Relaxed point defects in Er6PtI10 (P-1)

Each is one defect in a periodic cell, named by the atoms that it adds and removes. Nearby atoms may have rearranged, and its site needn't be the most stable one. Unless it was free, the lattice is the bulk crystal's, which may come from another functional.

One Er vacancy (Er17I30Pt3, charge -3), relaxed in r2SCAN+rVV10:
50
Lattice="-3.9069 -5.8828 -8.8411 -8.6938 -3.265 8.8475 -9.979 9.1614 0.0108" pbc="T T T"
Pt -13.897 3.27 -8.81
Er -14.906 2.121 -6.587
I -10.183 -2.559 -6.448
I -6.592 -4.58 -5.688
I -12.577 2.555 -4.749
I -16.333 0.785 -4.18
I -8.785 0.669 -4.133
I -4.851 -1.268 -3.165
I -12.297 -1.33 -3.128
I -8.795 -3.323 -2.443
I -11.259 5.837 -2.427
Er -6.5 1.138 -2.168
I -12.645 -5.145 -1.616
Er -17.041 -0.489 -1.558
I -7.573 4.031 -1.627
I -15.105 4.096 -1.598
Er -9.735 -0.63 -1.469
Er -2.153 -0.637 -1.448
Er -6.494 -2.419 -0.762
Er -13.998 -2.234 -0.823
I -18.839 2.049 -0.811
I -11.289 1.984 -0.83
I -3.763 2.018 -0.832
Er -8.948 6.808 -0.741
Pt -7.536 -0.023 -0.003
Pt -15.085 -0.038 0.13
Er -8.639 2.316 0.734
Er -15.987 2.364 0.707
Er -13.626 -6.789 0.778
I -18.795 -1.98 0.754
I -3.772 -2 0.849
I -11.275 -2.057 0.88
Er -12.911 0.638 1.442
Er -20.419 0.599 1.523
Er -5.401 0.622 1.468
I -14.991 -4.03 1.594
I -9.952 5.115 1.627
I -7.503 -4.03 1.67
Er -16.109 -1.151 2.199
Er -8.587 -1.169 2.155
I -11.322 -5.833 2.455
I -13.752 3.342 2.5
I -17.724 1.322 3.15
I -10.187 1.26 3.193
I -6.301 -0.676 4.148
I -13.795 -0.704 4.18
I -9.953 -2.568 4.738
I -16.009 4.63 5.706
I -12.433 2.572 6.412
Er -7.638 -2.117 6.713

One Er vacancy (Er17I30Pt3, charge -2, atomic moments summing to 0.7 μB), relaxed in r2SCAN+rVV10:
50
Lattice="-3.9069 -5.8828 -8.8411 -8.6938 -3.265 8.8475 -9.979 9.1614 0.0108" pbc="T T T"
Pt -13.888 3.264 -8.814
Er -14.894 2.126 -6.589
I -10.19 -2.561 -6.428
I -6.596 -4.576 -5.696
I -12.557 2.553 -4.758
I -8.783 0.666 -4.139
I -16.303 0.792 -4.146
I -4.845 -1.269 -3.16
I -12.34 -1.289 -3.09
I -8.808 -3.322 -2.434
I -11.256 5.836 -2.436
Er -6.505 1.128 -2.161
I -12.652 -5.143 -1.618
Er -17.089 -0.501 -1.597
I -7.58 4.019 -1.638
I -15.109 4.081 -1.591
Er -9.728 -0.633 -1.47
Er -2.149 -0.641 -1.45
Er -6.497 -2.41 -0.762
Er -13.997 -2.291 -0.826
I -11.316 1.972 -0.809
I -3.763 2.021 -0.841
I -18.828 2.052 -0.817
Er -8.952 6.795 -0.744
Pt -7.541 -0.021 0.003
Pt -15.092 -0.039 0.126
I -18.762 -1.979 0.75
Er -8.627 2.329 0.735
Er -16.009 2.409 0.713
Er -13.619 -6.801 0.777
I -11.296 -2.05 0.881
I -3.77 -1.999 0.855
Er -20.419 0.605 1.52
Er -12.885 0.647 1.475
Er -5.402 0.625 1.472
I -15 -4.017 1.59
I -9.95 5.119 1.633
I -7.497 -4.029 1.677
Er -16.097 -1.164 2.18
Er -8.586 -1.169 2.164
I -11.316 -5.832 2.447
I -13.754 3.339 2.49
I -17.682 1.302 3.13
I -10.185 1.264 3.196
I -6.3 -0.674 4.149
I -13.817 -0.688 4.159
I -9.953 -2.571 4.735
I -16.008 4.624 5.706
I -12.428 2.581 6.395
Er -7.641 -2.119 6.706

One Pt vacancy (Er18I30Pt2, charge +2), relaxed in r2SCAN+rVV10:
50
Lattice="-3.9069 -5.8828 -8.8411 -8.6938 -3.265 8.8475 -9.979 9.1614 0.0108" pbc="T T T"
I -10.12 -2.59 -6.39
Er -15.041 1.968 -6.408
I -6.449 -4.613 -5.854
I -12.667 2.59 -4.626
I -8.813 0.696 -4.14
I -16.406 0.716 -4.026
I -4.949 -1.304 -3.294
I -12.411 -1.317 -3.132
I -8.813 -3.342 -2.491
I -11.047 5.982 -2.339
Er -6.496 1.187 -2.202
Er -14.001 1.143 -2.109
Er -2.392 -0.703 -1.715
I -15.043 4.028 -1.597
I -7.483 3.998 -1.596
I -12.673 -5.285 -1.534
Er -9.69 -0.642 -1.509
Er -17.259 -0.63 -1.388
I -3.605 1.984 -0.887
Er -6.51 -2.396 -0.826
I -18.816 2.048 -0.757
I -11.27 2.036 -0.818
Er -14.078 -2.373 -0.739
Er -9.248 7.62 -0.465
Pt -15.072 0.017 0.045
Pt -7.504 -0.002 -0.04
Er -13.327 -7.601 0.472
Er -8.5 2.387 0.746
I -11.308 -2.023 0.822
I -3.759 -2.028 0.763
Er -16.066 2.41 0.831
I -18.973 -1.968 0.893
Er -5.319 0.646 1.394
Er -12.886 0.655 1.513
I -9.906 5.303 1.537
I -15.097 -3.986 1.602
I -7.531 -4.014 1.601
Er -20.183 0.721 1.722
Er -8.575 -1.127 2.114
Er -16.081 -1.173 2.206
I -11.526 -5.966 2.347
I -13.763 3.355 2.497
I -10.165 1.333 3.138
I -17.628 1.319 3.302
I -6.171 -0.699 4.031
I -13.764 -0.682 4.143
I -9.907 -2.572 4.632
I -16.128 4.629 5.86
Er -7.534 -1.95 6.414
I -12.459 2.606 6.397

One Pt vacancy (Er18I30Pt2, charge +4), relaxed in r2SCAN+rVV10:
50
Lattice="-3.9069 -5.8828 -8.8411 -8.6938 -3.265 8.8475 -9.979 9.1614 0.0108" pbc="T T T"
Er -14.975 2.073 -6.678
I -10.109 -2.545 -6.396
I -6.447 -4.635 -5.78
I -12.673 2.591 -4.791
I -16.277 0.755 -4.159
I -8.764 0.709 -4.136
I -4.977 -1.282 -3.26
I -12.359 -1.269 -3.187
I -8.805 -3.307 -2.489
I -11.222 5.877 -2.438
Er -13.979 1.165 -2.156
Er -6.506 1.213 -2.156
Er -2.465 -0.748 -1.716
I -12.624 -5.207 -1.634
I -15.076 4.025 -1.618
I -7.621 4.103 -1.55
Er -17.207 -0.633 -1.499
Er -9.695 -0.621 -1.502
I -3.667 1.968 -0.852
Er -14.03 -2.357 -0.838
Er -6.543 -2.376 -0.8
I -18.839 2.029 -0.783
I -11.266 2.045 -0.827
Er -8.998 6.809 -0.705
Pt -15.055 -0.003 -0.005
Pt -7.52 0.02 0.012
Er -13.581 -6.802 0.71
I -11.309 -2.028 0.833
I -3.741 -2.013 0.788
Er -16.035 2.391 0.807
Er -8.548 2.375 0.844
I -18.912 -1.954 0.86
Er -12.88 0.637 1.509
Er -5.367 0.652 1.506
I -14.952 -4.09 1.558
I -7.498 -4.006 1.629
I -9.953 5.219 1.642
Er -20.112 0.765 1.724
Er -16.07 -1.199 2.162
Er -8.598 -1.148 2.159
I -11.357 -5.857 2.435
I -13.772 3.322 2.496
I -10.214 1.282 3.191
I -17.601 1.296 3.268
I -13.811 -0.697 4.143
I -6.301 -0.735 4.162
I -9.904 -2.574 4.795
I -16.129 4.649 5.79
I -12.47 2.561 6.404
Er -7.599 -2.054 6.672

One Pt vacancy (Er18I30Pt2, charge -2, atomic moments summing to 3 μB), relaxed in r2SCAN+rVV10:
50
Lattice="-3.9069 -5.8828 -8.8411 -8.6938 -3.265 8.8475 -9.979 9.1614 0.0108" pbc="T T T"
Er -14.809 2.22 -6.868
I -10.142 -2.567 -6.358
I -6.542 -4.617 -5.715
I -12.641 2.579 -4.687
I -16.292 0.704 -4.172
I -8.754 0.69 -4.12
I -12.355 -1.289 -3.138
I -4.803 -1.233 -3.117
I -8.765 -3.292 -2.446
I -11.199 5.92 -2.412
Er -14.028 1.162 -2.211
Er -6.456 1.19 -2.125
I -12.638 -5.144 -1.608
I -7.575 4.041 -1.62
I -15.072 4.051 -1.601
Er -17.247 -0.599 -1.499
Er -9.652 -0.607 -1.445
Er -2.066 -0.558 -1.396
I -18.811 2.039 -0.857
Er -14.056 -2.381 -0.774
I -11.281 2.032 -0.836
I -3.75 2.066 -0.813
Er -6.459 -2.33 -0.746
Er -9.025 7.092 -0.646
Pt -15.07 -0.004 -0.03
Pt -7.512 0.018 0.032
Er -13.533 -7.068 0.672
I -18.824 -2.055 0.815
I -11.299 -2.014 0.848
Er -16.135 2.336 0.756
Er -8.53 2.399 0.776
I -3.748 -2.019 0.853
Er -20.517 0.557 1.4
Er -12.936 0.625 1.452
Er -5.334 0.615 1.5
I -15.003 -4.032 1.622
I -7.505 -4.028 1.616
I -9.917 5.162 1.621
Er -16.139 -1.176 2.12
Er -8.558 -1.136 2.208
I -11.357 -5.885 2.401
I -13.812 3.312 2.44
I -17.771 1.238 3.138
I -10.223 1.305 3.149
I -13.828 -0.689 4.119
I -6.292 -0.689 4.172
I -9.932 -2.565 4.719
I -16.04 4.633 5.716
I -12.446 2.578 6.364
Er -7.73 -2.195 6.872

One Pt vacancy (Er18I30Pt2, charge -4, atomic moments summing to 3 μB), relaxed in r2SCAN+rVV10:
50
Lattice="-3.9069 -5.8828 -8.8411 -8.6938 -3.265 8.8475 -9.979 9.1614 0.0108" pbc="T T T"
Er -14.886 2.185 -6.815
I -10.11 -2.6 -6.348
I -6.518 -4.588 -5.672
I -12.651 2.566 -4.662
I -16.307 0.694 -4.153
I -8.743 0.705 -4.097
I -12.359 -1.289 -3.121
I -4.783 -1.231 -3.142
I -8.742 -3.285 -2.435
I -11.182 5.91 -2.402
Er -14.053 1.158 -2.21
Er -6.405 1.177 -2.109
I -12.678 -5.132 -1.576
I -7.542 4.005 -1.63
I -15.032 4.057 -1.588
Er -17.346 -0.571 -1.449
Er -9.618 -0.61 -1.427
Er -2.068 -0.557 -1.355
I -18.802 2.107 -0.875
Er -14.091 -2.373 -0.77
I -11.276 2.013 -0.83
I -3.72 2.09 -0.833
Er -6.395 -2.315 -0.736
Er -9.103 7.276 -0.613
Pt -15.097 0 -0.029
Pt -7.478 0.015 0.036
Er -13.474 -7.261 0.619
Er -16.181 2.331 0.741
I -18.857 -2.074 0.84
I -11.302 -1.999 0.834
Er -8.487 2.387 0.774
I -3.773 -2.091 0.882
Er -20.509 0.572 1.36
Er -12.957 0.625 1.433
Er -5.23 0.587 1.456
I -15.036 -3.99 1.633
I -7.546 -4.041 1.594
I -9.899 5.147 1.584
Er -16.172 -1.162 2.115
Er -8.523 -1.142 2.216
I -11.394 -5.895 2.406
I -13.837 3.302 2.44
I -17.795 1.247 3.146
I -10.215 1.307 3.128
I -13.833 -0.689 4.104
I -6.269 -0.679 4.161
I -9.92 -2.549 4.668
I -16.058 4.605 5.677
I -12.47 2.618 6.349
Er -7.689 -2.169 6.823

One Pt vacancy (Er18I30Pt2, charge +1, atomic moments summing to 0.6 μB), relaxed in r2SCAN+rVV10:
50
Lattice="-3.9069 -5.8828 -8.8411 -8.6938 -3.265 8.8475 -9.979 9.1614 0.0108" pbc="T T T"
Er -15.023 1.994 -6.454
I -10.123 -2.589 -6.389
I -6.459 -4.612 -5.851
I -12.66 2.593 -4.619
I -16.396 0.713 -4.051
I -8.817 0.7 -4.139
I -4.927 -1.297 -3.272
I -12.41 -1.314 -3.126
I -8.803 -3.337 -2.487
I -11.054 5.976 -2.339
Er -6.492 1.19 -2.198
Er -14.015 1.148 -2.116
Er -2.348 -0.692 -1.676
I -15.047 4.039 -1.61
I -7.48 4.005 -1.607
I -12.684 -5.285 -1.533
Er -9.676 -0.637 -1.494
Er -17.241 -0.615 -1.392
I -3.608 1.979 -0.869
Er -6.502 -2.388 -0.81
I -11.27 2.037 -0.819
I -18.805 2.061 -0.773
Er -14.085 -2.362 -0.725
Er -9.258 7.643 -0.468
Pt -15.073 0.019 0.046
Pt -7.502 -0.004 -0.039
Er -13.317 -7.625 0.474
Er -8.492 2.377 0.731
I -11.307 -2.021 0.824
I -3.773 -2.047 0.779
Er -16.075 2.404 0.814
I -18.969 -1.962 0.875
Er -5.334 0.631 1.4
Er -12.9 0.652 1.499
I -9.891 5.304 1.533
I -15.095 -3.992 1.612
I -7.528 -4.022 1.611
Er -20.228 0.709 1.685
Er -8.564 -1.133 2.121
Er -16.084 -1.176 2.204
I -11.523 -5.959 2.348
I -13.775 3.351 2.494
I -10.169 1.331 3.13
I -17.647 1.31 3.279
I -13.762 -0.681 4.145
I -6.181 -0.702 4.054
I -9.918 -2.575 4.627
I -16.112 4.629 5.858
I -12.455 2.605 6.397
Er -7.554 -1.978 6.459

One Pt vacancy (Er18I30Pt2, charge -1, atomic moments summing to 0.7 μB), relaxed in r2SCAN+rVV10:
50
Lattice="-3.9069 -5.8828 -8.8411 -8.6938 -3.265 8.8475 -9.979 9.1614 0.0108" pbc="T T T"
Er -14.933 2.043 -6.523
I -10.134 -2.584 -6.382
I -6.481 -4.621 -5.827
I -12.618 2.579 -4.602
I -16.351 0.69 -4.087
I -8.798 0.698 -4.126
I -4.897 -1.282 -3.242
I -12.387 -1.309 -3.117
I -8.772 -3.325 -2.47
I -11.116 5.943 -2.325
Er -6.459 1.184 -2.172
Er -14.022 1.15 -2.145
Er -2.249 -0.632 -1.624
I -15.049 4.041 -1.603
I -7.483 3.987 -1.632
I -12.675 -5.227 -1.533
Er -9.648 -0.633 -1.473
Er -17.246 -0.606 -1.422
Er -6.462 -2.356 -0.776
I -11.271 2.02 -0.82
I -3.658 2.001 -0.84
I -18.809 2.056 -0.801
Er -14.073 -2.373 -0.721
Er -9.293 7.695 -0.465
Pt -15.076 0.009 0.02
Pt -7.499 0.007 -0.014
Er -13.282 -7.678 0.469
Er -8.503 2.388 0.726
I -18.917 -1.983 0.846
I -11.306 -2.007 0.825
I -3.77 -2.038 0.808
Er -16.115 2.37 0.782
Er -5.331 0.623 1.428
Er -12.927 0.646 1.478
I -9.898 5.245 1.538
I -15.094 -3.969 1.637
I -7.528 -4.029 1.611
Er -20.328 0.649 1.631
Er -8.555 -1.136 2.149
Er -16.119 -1.165 2.178
I -11.462 -5.926 2.331
I -13.804 3.339 2.472
I -10.189 1.326 3.126
I -17.681 1.302 3.249
I -13.779 -0.682 4.131
I -6.228 -0.674 4.092
I -9.957 -2.566 4.607
I -16.095 4.638 5.83
I -12.444 2.596 6.393
Er -7.644 -2.027 6.529

One Pt vacancy (Er18I30Pt2, charge -3, atomic moments summing to 3.7 μB), relaxed in r2SCAN+rVV10:
50
Lattice="-3.9069 -5.8828 -8.8411 -8.6938 -3.265 8.8475 -9.979 9.1614 0.0108" pbc="T T T"
Er -14.863 2.203 -6.842
I -10.11 -2.598 -6.352
I -6.534 -4.603 -5.665
I -12.647 2.582 -4.677
I -16.293 0.707 -4.161
I -8.747 0.707 -4.104
I -12.36 -1.293 -3.13
I -4.769 -1.218 -3.128
I -8.753 -3.288 -2.432
I -11.189 5.907 -2.426
Er -14.031 1.152 -2.212
Er -6.427 1.173 -2.117
I -12.678 -5.133 -1.586
I -15.07 4.04 -1.615
I -7.545 4.025 -1.62
Er -17.295 -0.579 -1.477
Er -9.635 -0.611 -1.429
Er -2.017 -0.551 -1.351
I -18.834 2.077 -0.851
Er -14.077 -2.369 -0.767
I -11.277 2.023 -0.838
I -3.735 2.074 -0.839
Er -6.408 -2.318 -0.74
Er -9.083 7.153 -0.638
Pt -15.089 0.01 -0.022
Pt -7.492 0.016 0.036
Er -13.548 -7.164 0.651
Er -16.129 2.36 0.75
I -18.849 -2.057 0.825
I -11.302 -2.01 0.844
Er -8.497 2.394 0.781
I -3.744 -2.064 0.864
Er -20.56 0.559 1.379
Er -12.933 0.62 1.438
Er -5.26 0.586 1.465
I -15.036 -4.008 1.623
I -7.524 -4.039 1.609
I -9.915 5.144 1.608
Er -16.144 -1.167 2.129
Er -8.536 -1.143 2.215
I -11.401 -5.903 2.405
I -13.815 3.294 2.461
I -17.786 1.255 3.11
I -10.219 1.306 3.138
I -13.828 -0.684 4.111
I -6.275 -0.683 4.167
I -9.924 -2.55 4.68
I -16.048 4.626 5.702
I -12.452 2.605 6.358
Er -7.73 -2.17 6.811

One Pt vacancy (Er18I30Pt2, charge -5, atomic moments summing to 2.3 μB), relaxed in r2SCAN+rVV10:
50
Lattice="-3.9069 -5.8828 -8.8411 -8.6938 -3.265 8.8475 -9.979 9.1614 0.0108" pbc="T T T"
Er -14.853 2.177 -6.84
I -10.092 -2.617 -6.328
I -6.502 -4.6 -5.667
I -12.654 2.581 -4.657
I -16.308 0.681 -4.15
I -8.734 0.711 -4.097
I -4.769 -1.244 -3.155
I -12.366 -1.294 -3.12
I -8.728 -3.284 -2.429
I -11.176 5.939 -2.388
Er -14.062 1.154 -2.219
Er -6.369 1.165 -2.079
I -12.68 -5.104 -1.594
I -7.556 4.009 -1.648
I -15.035 4.053 -1.581
Er -17.4 -0.569 -1.397
Er -9.603 -0.604 -1.429
Er -2.092 -0.52 -1.333
I -18.833 2.129 -0.87
I -3.705 2.14 -0.859
Er -14.119 -2.373 -0.763
I -11.273 2.008 -0.825
Er -6.367 -2.298 -0.738
Er -9.051 7.225 -0.6
Pt -15.096 0.01 -0.044
Pt -7.48 0.007 0.049
Er -13.523 -7.21 0.603
Er -16.21 2.313 0.744
I -11.305 -1.991 0.833
Er -8.459 2.389 0.77
I -18.874 -2.13 0.868
I -3.744 -2.108 0.877
Er -20.48 0.534 1.336
Er -12.976 0.62 1.436
Er -5.181 0.585 1.408
I -7.541 -4.036 1.585
I -9.898 5.121 1.598
I -15.021 -3.994 1.653
Er -16.209 -1.148 2.083
Er -8.514 -1.139 2.224
I -11.4 -5.924 2.389
I -13.848 3.299 2.437
I -10.213 1.308 3.125
I -17.808 1.26 3.162
I -13.842 -0.695 4.104
I -6.269 -0.669 4.159
I -9.916 -2.567 4.662
I -16.074 4.618 5.669
I -12.485 2.634 6.334
Er -7.72 -2.16 6.846

One I vacancy (Er18I29Pt3, charge -1), relaxed in r2SCAN+rVV10:
50
Lattice="-3.9069 -5.8828 -8.8411 -8.6938 -3.265 8.8475 -9.979 9.1614 0.0108" pbc="T T T"
Er -14.945 2.134 -6.678
I -10.164 -2.578 -6.416
I -6.628 -4.618 -5.697
I -12.649 2.623 -4.713
I -16.284 0.705 -4.124
I -8.797 0.687 -4.15
I -12.398 -1.243 -3.236
I -4.891 -1.29 -3.143
I -11.245 5.888 -2.478
I -8.915 -3.303 -2.426
Er -6.555 1.137 -2.171
Er -13.97 1.177 -2.139
I -12.564 -5.118 -1.581
I -15.122 4.045 -1.627
I -7.545 4.054 -1.622
Er -2.166 -0.607 -1.478
Er -17.094 -0.654 -1.439
Er -9.888 -0.64 -1.342
I -11.276 2.178 -0.903
Er -6.607 -2.373 -0.782
I -18.759 1.997 -0.83
I -3.8 2.007 -0.811
Er -8.941 6.813 -0.782
Er -13.769 -2.282 -0.659
Pt -14.969 0.012 0.037
Pt -7.612 -0.009 -0.018
Er -13.625 -6.787 0.772
I -18.794 -2.009 0.846
I -3.802 -2.034 0.823
Er -15.986 2.363 0.817
Er -8.586 2.364 0.758
Er -12.7 0.502 1.423
Er -20.415 0.64 1.466
Er -5.474 0.57 1.479
I -14.937 -4.017 1.645
I -9.928 5.161 1.62
I -7.489 -4.029 1.651
Er -8.857 -1.182 2.025
Er -16.023 -1.153 2.197
I -11.302 -5.823 2.43
I -13.661 3.273 2.432
I -17.699 1.277 3.165
I -10.167 1.335 3.218
I -6.427 -0.713 4.1
I -13.764 -0.674 4.174
I -10.008 -2.553 4.712
I -15.937 4.621 5.701
I -12.256 2.577 6.466
Er -7.648 -2.12 6.66
Pt -8.694 -3.264 8.836

One I vacancy (Er18I29Pt3, charge -3, atomic moments summing to 1.2 μB), relaxed in r2SCAN+rVV10:
50
Lattice="-3.9069 -5.8828 -8.8411 -8.6938 -3.265 8.8475 -9.979 9.1614 0.0108" pbc="T T T"
Er -14.957 2.124 -6.676
I -10.223 -2.597 -6.456
I -6.632 -4.625 -5.695
I -12.643 2.583 -4.735
I -8.794 0.669 -4.172
I -16.232 0.705 -4.103
I -12.398 -1.283 -3.326
I -4.89 -1.295 -3.145
I -8.958 -3.271 -2.468
I -11.22 5.944 -2.521
Er -6.594 1.131 -2.191
Er -13.856 1.117 -2.068
I -12.546 -5.123 -1.552
I -15.145 4.029 -1.646
I -7.546 4.057 -1.587
Er -2.17 -0.593 -1.466
Er -17.056 -0.657 -1.429
Er -10.08 -0.606 -1.218
I -11.263 2.345 -0.99
Er -6.674 -2.389 -0.815
I -18.744 1.987 -0.825
I -3.814 1.993 -0.796
Er -8.928 6.815 -0.763
Er -13.634 -2.202 -0.618
Pt -7.613 -0.035 -0.048
Pt -14.981 0.015 0.075
Er -8.703 2.27 0.744
Er -13.633 -6.791 0.775
I -3.815 -2.032 0.807
Er -15.934 2.37 0.833
I -18.776 -2.002 0.851
Er -12.525 0.477 1.276
Er -20.407 0.629 1.464
Er -5.522 0.558 1.473
I -14.924 -4.029 1.637
I -7.48 -4.038 1.648
I -9.942 5.162 1.612
Er -8.985 -1.154 1.958
Er -15.961 -1.151 2.23
I -11.299 -5.83 2.426
I -13.632 3.254 2.45
I -17.693 1.276 3.165
I -10.182 1.356 3.303
I -6.457 -0.741 4.085
I -13.763 -0.627 4.21
I -10.013 -2.534 4.734
I -15.939 4.619 5.709
I -12.222 2.567 6.534
Er -7.641 -2.114 6.67
Pt -8.695 -3.264 8.845

One I vacancy (Er18I29Pt3, charge -2, atomic moments summing to 0.6 μB), relaxed in r2SCAN+rVV10:
50
Lattice="-3.9069 -5.8828 -8.8411 -8.6938 -3.265 8.8475 -9.979 9.1614 0.0108" pbc="T T T"
Er -14.954 2.125 -6.686
I -10.212 -2.589 -6.43
I -6.626 -4.621 -5.695
I -12.638 2.58 -4.737
I -8.792 0.68 -4.159
I -16.278 0.697 -4.121
I -12.389 -1.242 -3.248
I -4.891 -1.284 -3.143
I -8.931 -3.285 -2.455
I -11.234 5.908 -2.5
Er -6.569 1.141 -2.178
Er -13.949 1.17 -2.14
I -12.557 -5.118 -1.564
I -15.136 4.034 -1.649
I -7.554 4.048 -1.598
Er -2.168 -0.6 -1.474
Er -17.078 -0.644 -1.419
Er -9.95 -0.623 -1.269
I -11.306 2.239 -0.958
Er -6.637 -2.391 -0.798
I -18.749 1.99 -0.826
I -3.807 2.007 -0.797
Er -8.936 6.81 -0.776
Er -13.735 -2.267 -0.643
Pt -14.948 0.019 0.047
Pt -7.589 -0.031 -0.04
Er -13.627 -6.796 0.771
I -3.809 -2.034 0.809
Er -8.665 2.283 0.757
Er -15.96 2.368 0.824
I -18.778 -2.005 0.852
Er -12.594 0.503 1.385
Er -20.415 0.633 1.462
Er -5.496 0.567 1.487
I -7.475 -4.037 1.649
I -9.939 5.149 1.604
I -14.901 -4.009 1.66
Er -8.936 -1.141 1.984
Er -15.988 -1.139 2.209
I -11.296 -5.829 2.426
I -13.635 3.271 2.424
I -17.69 1.273 3.161
I -10.169 1.365 3.306
I -6.446 -0.737 4.089
I -13.757 -0.648 4.18
I -10.019 -2.533 4.721
I -15.931 4.615 5.712
I -12.252 2.583 6.497
Er -7.648 -2.12 6.659
Pt -8.694 -3.268 8.836

One interstitial Er atom (Er19I30Pt3, charge +3), relaxed in r2SCAN+rVV10:
52
Lattice="-3.9069 -5.8828 -8.8411 -8.6938 -3.265 8.8475 -9.979 9.1614 0.0108" pbc="T T T"
Er -14.77 2.001 -6.692
I -10.03 -2.522 -6.419
I -6.523 -4.678 -5.64
Er -7.565 -1.994 -4.853
I -12.557 2.601 -4.69
I -16.252 0.676 -4.194
I -8.771 0.701 -4.164
I -4.996 -1.363 -3.299
I -12.282 -1.23 -3.213
I -8.818 -3.356 -2.495
I -11.203 5.811 -2.447
Er -13.978 1.194 -2.207
Er -6.429 1.203 -2.123
I -12.576 -5.115 -1.637
I -7.474 4.007 -1.611
I -15.073 4.072 -1.646
Er -2.04 -0.669 -1.488
Er -17.157 -0.614 -1.526
Er -9.711 -0.592 -1.386
Er -13.95 -2.291 -0.896
I -18.75 2.038 -0.851
I -11.245 2.07 -0.857
I -3.695 1.962 -0.843
Er -8.864 6.773 -0.806
Er -6.47 -2.397 -0.673
Pt -22.499 -0.018 0.006
Pt -14.994 0.031 -0.032
Pt -7.502 -0.016 0.01
Er -13.506 -6.81 0.73
Er -8.59 2.326 0.738
I -3.707 -2.063 0.801
I -18.745 -2.013 0.833
Er -16.021 2.396 0.769
I -11.283 -2.05 0.852
Er -5.325 0.526 1.447
Er -20.339 0.64 1.493
Er -12.853 0.656 1.49
I -14.986 -4.049 1.59
I -7.534 -4.045 1.622
I -9.814 5.079 1.633
Er -16.065 -1.044 2.132
Er -8.566 -1.162 2.216
I -13.724 3.335 2.445
I -11.303 -5.852 2.492
I -17.681 1.325 3.183
I -10.147 1.291 3.18
I -13.761 -0.748 4.129
I -6.236 -0.663 4.128
I -9.931 -2.57 4.719
I -15.938 4.609 5.657
I -12.387 2.542 6.428
Er -7.572 -2.132 6.661

One interstitial Er atom (Er19I30Pt3, charge +2, atomic moments summing to 0.6 μB), loosely relaxed in r2SCAN+rVV10:
52
Lattice="-3.9069 -5.8828 -8.8411 -8.6938 -3.265 8.8475 -9.979 9.1614 0.0108" pbc="T T T"
Er -14.802 2.013 -6.709
I -10.009 -2.53 -6.393
I -6.528 -4.627 -5.643
I -12.592 2.612 -4.703
Er -7.565 -1.871 -4.621
I -16.239 0.701 -4.179
I -8.884 0.843 -4.193
I -4.841 -1.382 -3.292
I -12.287 -1.237 -3.196
I -8.879 -3.44 -2.42
I -11.208 5.818 -2.446
Er -6.472 1.096 -2.175
Er -13.959 1.187 -2.193
I -12.606 -5.12 -1.629
I -7.469 3.993 -1.608
I -15.071 4.064 -1.648
Er -2.05 -0.657 -1.475
Er -17.147 -0.615 -1.519
Er -9.642 -0.596 -1.441
Er -13.948 -2.298 -0.866
I -18.754 2.019 -0.85
I -11.238 2.044 -0.85
I -3.709 1.961 -0.86
Er -8.877 6.763 -0.802
Er -6.483 -2.358 -0.747
Pt -22.5 -0.022 0.003
Pt -14.991 0.024 -0.032
Pt -7.494 -0.009 0.03
Er -13.537 -6.828 0.722
Er -8.556 2.331 0.729
I -3.712 -2.059 0.8
I -18.754 -2.012 0.817
I -11.265 -2.043 0.827
Er -16.014 2.388 0.761
Er -5.317 0.542 1.433
Er -20.35 0.633 1.48
Er -12.848 0.638 1.477
I -14.997 -4.048 1.642
I -7.484 -4.035 1.599
I -9.814 5.08 1.632
Er -16.069 -1.055 2.126
Er -8.553 -1.172 2.194
I -11.297 -5.851 2.439
I -13.72 3.316 2.447
I -17.687 1.33 3.157
I -10.144 1.285 3.163
I -13.776 -0.758 4.128
I -6.234 -0.684 4.119
I -9.919 -2.584 4.71
I -15.94 4.607 5.665
I -12.374 2.547 6.426
Er -7.585 -2.137 6.661

One interstitial Pt atom (Er18I30Pt4, charge -2), loosely relaxed in r2SCAN+rVV10:
52
Lattice="-3.9069 -5.8828 -8.8411 -8.6938 -3.265 8.8475 -9.979 9.1614 0.0108" pbc="T T T"
I -10.208 0.659 -7.857
Er -14.892 2.12 -6.653
I -10.241 -2.769 -6.221
I -6.589 -4.638 -5.671
I -12.625 2.521 -4.564
I -16.18 0.558 -4.289
I -8.807 0.729 -4.1
I -12.407 -1.278 -3.117
I -4.779 -1.228 -3.13
I -8.776 -3.128 -2.593
I -11.177 5.895 -2.317
Er -6.478 1.169 -2.172
Er -14.061 1.169 -2.144
I -8.546 -6.731 -1.649
I -12.591 -5.098 -1.601
Er -17.26 -0.617 -1.643
I -7.586 3.967 -1.593
I -14.958 4.117 -1.614
Er -9.718 -0.569 -1.469
Er -2.02 -0.564 -1.441
Er -6.503 -2.35 -0.814
I -11.332 2.025 -0.779
I -3.726 2.033 -0.813
Er -14.113 -2.384 -0.747
Er -8.802 6.862 -0.628
Pt -15.082 -0.021 -0.038
Pt -7.541 -0.001 -0.024
Pt -22.497 0.061 0.103
Pt -17.995 0.332 0.677
Er -16.281 2.364 0.693
Er -13.554 -6.748 0.823
I -11.359 -1.988 0.841
I -3.743 -2.009 0.796
Er -8.566 2.348 0.78
Er -5.376 0.579 1.441
I -7.598 -4.03 1.521
Er -13.039 0.645 1.51
I -10.023 5.067 1.602
I -15.02 -4.048 1.67
Er -20.414 0.679 1.779
Er -8.629 -1.165 2.111
Er -16.304 -1.118 2.146
I -13.879 3.328 2.436
I -11.301 -5.717 2.537
I -10.248 1.258 3.145
I -17.568 1.457 3.56
I -6.319 -0.828 3.972
I -13.844 -0.72 4.137
I -9.787 -2.511 4.798
I -16.014 4.594 5.683
I -12.43 2.484 6.373
Er -7.402 -2.066 6.859
